Relaxed structures: Fm-3m Cu(110) on Cmcm Sr2Ta2O7(010)

8 cells of Cu(110) on 3 of Sr2Ta2O7(010), with [001] along [10-1]; the film is strained by −2.4% and −4.0% in the plane and +3.2% along its normal. The learned potential PET-MAD placed the film on the substrate, for up to three pairs of terminations. DFT then relaxed up to 6 Å on each side of the interface, with the rest of the substrate held and the rest of the film rigid, and the same atoms of each slab alone.

The interface (Cu80O84Sr24Ta24), relaxed in r2SCAN+rVV10:
212
Lattice="3.9549 5.6893 0 -7.9098 5.6893 0 0 0 51.84" pbc="T T F"
O -1.976 2.858 6.768
O 1.979 2.858 6.768
O -5.932 5.657 6.78
O -1.977 5.657 6.78
O 1.978 5.657 6.78
O -1.976 8.547 6.768
Sr -3.955 4.257 7.274
Sr 0 4.257 7.274
Sr -3.955 9.946 7.274
Ta -5.931 7.107 7.887
Ta -1.976 7.107 7.887
Ta 1.979 7.107 7.887
O 0 1.422 8.25
O -3.955 7.112 8.25
O 0 7.112 8.25
O -1.98 2.824 9.609
O -5.933 5.72 9.617
O -1.978 5.72 9.617
O 1.977 5.72 9.617
O -5.935 8.513 9.609
O -1.98 8.513 9.609
Ta -5.928 4.268 10.841
Ta -1.973 4.268 10.841
Ta 1.982 4.268 10.841
Sr 0.005 1.424 10.853
Sr -3.95 7.113 10.853
Sr 0.005 7.113 10.853
O -3.955 4.267 11.05
O 0 4.267 11.05
O -3.955 9.956 11.05
O -1.977 2.845 12.331
O 1.977 2.845 12.331
O -5.932 5.689 12.331
O -1.977 5.689 12.331
O 1.977 5.689 12.331
O -1.977 8.534 12.331
O 0 1.422 13.612
O -3.955 7.112 13.612
O 0 7.112 13.612
Ta -1.977 1.422 13.828
Sr -3.955 4.267 13.786
Sr 0 4.267 13.786
Ta -5.932 7.112 13.828
Ta -1.977 7.112 13.828
Sr -3.955 9.956 13.786
O -1.977 2.893 15.036
O 1.977 2.893 15.036
O -5.932 5.641 15.036
O -1.977 5.641 15.036
O 1.977 5.641 15.036
O -1.977 8.582 15.036
O -3.955 4.267 16.395
O 0 4.267 16.395
O -3.955 9.956 16.395
Ta -5.932 4.267 16.682
Ta -1.977 4.267 16.682
Ta 1.977 4.267 16.682
O -1.977 2.907 17.953
O 1.977 2.907 17.953
O -5.932 5.627 17.953
O -1.977 5.627 17.953
O 1.977 5.627 17.953
O -1.977 8.596 17.953
Sr 0 1.422 18.119
Sr -3.955 7.112 18.119
Sr 0 7.112 18.119
Sr -5.932 4.267 20.135
Sr -1.977 4.267 20.135
Sr 1.977 4.267 20.135
O 0 0.062 20.301
O 0 2.783 20.301
O -3.955 5.751 20.301
O 0 5.751 20.301
O -3.955 8.472 20.301
O 0 8.472 20.301
Ta 0 1.422 21.573
Ta -3.955 7.112 21.573
Ta 0 7.112 21.573
O -1.977 1.422 21.859
O -5.932 7.112 21.859
O -1.977 7.112 21.859
O 0 0.048 23.219
O 0 2.796 23.219
O -3.955 5.737 23.219
O 0 5.737 23.219
O -3.955 8.486 23.219
O 0 8.486 23.219
Ta -3.955 4.267 24.427
Ta 0 4.267 24.427
Ta -3.955 9.956 24.427
Sr -1.977 1.422 24.469
Sr -5.932 7.112 24.469
Sr -1.977 7.112 24.469
O -5.932 4.267 24.642
O -1.977 4.267 24.642
O 1.977 4.267 24.642
O 0 0 25.924
O -3.955 2.845 25.924
O 0 2.845 25.924
O -3.955 5.689 25.924
O 0 5.689 25.924
O -3.955 8.534 25.924
O -1.978 1.423 27.222
O -5.932 7.092 27.223
O -1.977 7.132 27.219
Sr -5.933 4.267 27.344
Ta -0.002 1.422 27.399
Sr -1.977 4.263 27.395
Sr 1.977 4.271 27.393
Ta -3.954 7.112 27.402
Ta 0.001 7.112 27.399
O -3.941 2.927 28.573
O -3.972 11.296 28.571
O 0.031 2.856 28.674
O -3.903 5.69 28.676
O -0.033 5.677 28.673
O -3.999 8.534 28.676
O -5.932 4.274 29.893
O -1.977 4.239 30.036
O 1.978 4.289 30.03
Ta -3.981 4.206 30.282
Ta 0.002 4.268 30.346
Ta -3.93 10.02 30.281
Sr -2.052 7.026 30.91
Sr -5.858 7.196 30.91
Sr -1.977 1.429 31.251
O -7.824 5.806 31.329
O -0.093 8.421 31.331
O 0.043 2.857 31.538
O -4.007 5.606 31.521
O -0.037 5.681 31.535
O -3.9 8.619 31.519
Cu -3.937 5.087 33.535
Cu -3.956 9.142 33.534
Cu 0.083 2.281 33.567
Cu -0.067 6.258 33.567
Cu -1.945 3.643 33.756
Cu 1.962 4.899 33.755
Cu -5.941 6.437 33.847
Cu -1.951 7.794 33.846
Cu -1.969 1.426 34.751
Cu -3.92 2.866 34.863
Cu -5.924 4.27 34.883
Cu 3.937 5.675 34.862
Cu 0.009 4.27 35.025
Cu -1.986 5.691 34.968
Cu -3.946 7.115 34.991
Cu -5.907 8.539 34.968
Cu -0.014 2.095 36.163
Cu -1.98 3.527 36.245
Cu -3.965 4.957 36.179
Cu 1.998 5.014 36.244
Cu 0.031 6.446 36.164
Cu -3.927 9.274 36.18
Cu -5.943 6.381 36.283
Cu -1.95 7.849 36.283
Cu -1.969 1.426 37.51
Cu -3.94 2.853 37.531
Cu 1.985 2.855 37.513
Cu -5.924 4.271 37.544
Cu 0.009 4.271 37.526
Cu -7.907 5.688 37.531
Cu -1.967 5.686 37.513
Cu -3.946 7.115 37.523
Cu 0.01 2.138 38.835
Cu -1.966 3.557 38.848
Cu -3.943 4.987 38.84
Cu 1.984 4.984 38.848
Cu 0.008 6.404 38.835
Cu -3.95 9.244 38.84
Cu -5.923 6.409 38.853
Cu -1.969 7.821 38.853
Cu -1.969 1.426 40.151
Cu -3.946 2.848 40.151
Cu -5.924 4.271 40.151
Cu 0.009 4.271 40.151
Cu -7.901 5.693 40.151
Cu -1.969 5.693 40.151
Cu -3.946 7.115 40.151
Cu -5.924 8.538 40.151
Cu 0.009 2.137 41.429
Cu -1.969 3.56 41.429
Cu -3.946 4.982 41.429
Cu 1.986 4.982 41.429
Cu -5.924 6.404 41.429
Cu 0.009 6.404 41.429
Cu -1.969 7.827 41.429
Cu -3.946 9.249 41.429
Cu -1.969 1.425 42.705
Cu -3.946 2.847 42.705
Cu -5.924 4.27 42.705
Cu 0.009 4.27 42.705
Cu -7.901 5.692 42.705
Cu -1.969 5.692 42.705
Cu -3.946 7.114 42.705
Cu -5.924 8.537 42.705
Cu 0.009 2.134 44.021
Cu -1.969 3.557 44.021
Cu -3.946 4.979 44.021
Cu 1.986 4.979 44.021
Cu -5.924 6.401 44.021
Cu 0.008 6.401 44.021
Cu -1.969 7.823 44.021
Cu -3.946 9.246 44.021
Cu -1.97 1.422 45.225
Cu -3.947 2.845 45.225
Cu -5.925 4.267 45.225
Cu 0.008 4.267 45.225
Cu -7.902 5.689 45.225
Cu -1.97 5.689 45.225
Cu -3.947 7.112 45.225
Cu -5.925 8.534 45.225

The strained slab of Fm-3m Cu(110) alone (Cu80), relaxed in r2SCAN+rVV10:
80
Lattice="3.9549 5.6893 0 -7.9098 5.6893 0 0 0 25.6" pbc="T T F"
Cu 0.012 2.137 6.997
Cu -1.966 3.56 6.997
Cu -3.942 4.983 6.997
Cu 1.989 4.981 6.997
Cu -5.92 6.406 6.997
Cu 0.011 6.404 6.997
Cu -1.967 7.825 6.997
Cu -3.944 9.247 6.997
Cu -1.966 1.426 8.209
Cu -3.944 2.849 8.208
Cu -5.921 4.271 8.207
Cu 0.011 4.271 8.21
Cu -7.898 5.693 8.208
Cu -1.966 5.693 8.211
Cu -3.944 7.115 8.211
Cu -5.921 8.538 8.21
Cu 0.011 2.137 9.528
Cu -1.966 3.559 9.528
Cu -3.944 4.981 9.528
Cu 1.989 4.982 9.528
Cu -5.921 6.404 9.528
Cu 0.012 6.405 9.528
Cu -1.965 7.827 9.528
Cu -3.943 9.25 9.528
Cu -1.966 1.426 10.817
Cu -3.943 2.849 10.817
Cu -5.921 4.271 10.817
Cu 0.011 4.271 10.816
Cu -7.898 5.693 10.817
Cu -1.966 5.693 10.816
Cu -3.943 7.116 10.816
Cu -5.921 8.538 10.816
Cu 0.012 2.138 12.143
Cu -1.966 3.56 12.143
Cu -3.943 4.982 12.143
Cu 1.989 4.982 12.143
Cu -5.921 6.405 12.143
Cu 0.011 6.404 12.143
Cu -1.966 7.827 12.143
Cu -3.943 9.249 12.143
Cu -1.966 1.427 13.441
Cu -3.943 2.849 13.441
Cu -5.921 4.271 13.441
Cu 0.012 4.271 13.441
Cu -7.898 5.694 13.441
Cu -1.966 5.694 13.441
Cu -3.943 7.116 13.441
Cu -5.921 8.538 13.441
Cu 0.012 2.138 14.719
Cu -1.966 3.56 14.719
Cu -3.943 4.982 14.719
Cu 1.989 4.982 14.719
Cu -5.921 6.405 14.719
Cu 0.011 6.405 14.719
Cu -1.966 7.827 14.719
Cu -3.943 9.249 14.719
Cu -1.966 1.426 15.995
Cu -3.943 2.848 15.995
Cu -5.921 4.27 15.995
Cu 0.012 4.27 15.995
Cu -7.898 5.693 15.995
Cu -1.966 5.693 15.995
Cu -3.943 7.115 15.995
Cu -5.921 8.537 15.995
Cu 0.011 2.135 17.312
Cu -1.966 3.557 17.312
Cu -3.944 4.979 17.312
Cu 1.989 4.979 17.312
Cu -5.921 6.402 17.312
Cu 0.011 6.402 17.312
Cu -1.966 7.824 17.312
Cu -3.944 9.246 17.312
Cu -1.967 1.423 18.515
Cu -3.944 2.845 18.515
Cu -5.922 4.268 18.515
Cu 0.011 4.268 18.515
Cu -7.899 5.69 18.515
Cu -1.967 5.69 18.515
Cu -3.944 7.112 18.515
Cu -5.922 8.535 18.515
